Relaxed point defects in BPrLi2O4 (I-42m)

Each is one defect in a periodic cell, named by the atoms that it adds and removes. Nearby atoms may have rearranged, and its site needn't be the most stable one. Unless it was free, the lattice is the bulk crystal's, which may come from another functional.

One interstitial H atom (B3HLi6O12Pr3, net moment 1 μB), relaxed in r2SCAN with the lattice free:
25
Lattice="0 4.9617 0.0073 2.5482 -2.4672 9.3199 10.1926 -9.8962 18.6325" pbc="T T T"
O 1.67 1.606 3.961
H 2.246 -0.013 6.224
Pr 2.553 2.468 6.228
Li 2.609 -0.036 7.903
O 3.436 1.606 8.488
B 2.56 2.471 9.341
O 3.442 -1.61 10.182
Li 5.118 -2.486 10.894
O 4.239 -4.092 11.563
O 5.99 -0.883 11.586
B 5.109 -0.002 12.434
O 5.984 -4.098 13.279
Li 5.157 -2.456 13.864
Li 7.643 -4.98 13.994
O 6.79 -6.566 14.647
B 7.607 -2.48 15.544
O 8.459 -6.548 16.412
O 6.79 -3.355 16.433
Li 7.643 -4.941 17.087
O 9.315 -4.098 17.806
Pr 7.669 -7.432 18.653
O 9.335 -5.829 19.518
Li 10.215 -7.436 20.186
Pr 10.217 -4.956 21.747
O 11.007 -5.84 23.989
